Relaxed structures from a DFT study of gaseous TeO2(OH)2; name: dihydroxodioxotellurium

They can include metastable forms and fragments. An ion may have rearranged or come apart. Learned potentials proposed many of the starting structures.

The neutral form of TeO2(OH)2 (2 H, 4 O and 1 Te atoms, singlet), relaxed in ωB97X-D3(BJ):
7
pbc="F F F"
Te -0.326 0.307 0.239
O 0.39 1.65 1.131
O -2.034 -0.102 0.075
O 0.558 -1.251 0.848
H 1.334 -1.003 1.371
O 0.361 0.386 -1.522
H -0.282 0.013 -2.141

The cation of TeO2(OH)2 (2 H, 4 O and 1 Te atoms, charge +1, doublet), relaxed in ωB97X-D3(BJ):
7
pbc="F F F"
Te -0.263 0.123 0.195
O 0.434 1.688 1.032
O -1.931 -0.159 0.649
O 1.032 -1.154 0.514
H 0.891 -1.709 1.303
O 0.227 0.345 -1.573
H -0.39 0.866 -2.12

The anion of TeO2(OH)2 (2 H, 4 O and 1 Te atoms, charge -1, doublet), relaxed in ωB97X-D3(BJ):
7
pbc="F F F"
Te -0.474 0.642 0.117
O 0.321 1.438 1.595
O -2.08 -0.1 0.452
O 0.692 -0.932 0.344
H 1.114 -0.76 1.195
O -0.062 0.252 -1.867
H 0.49 -0.539 -1.837
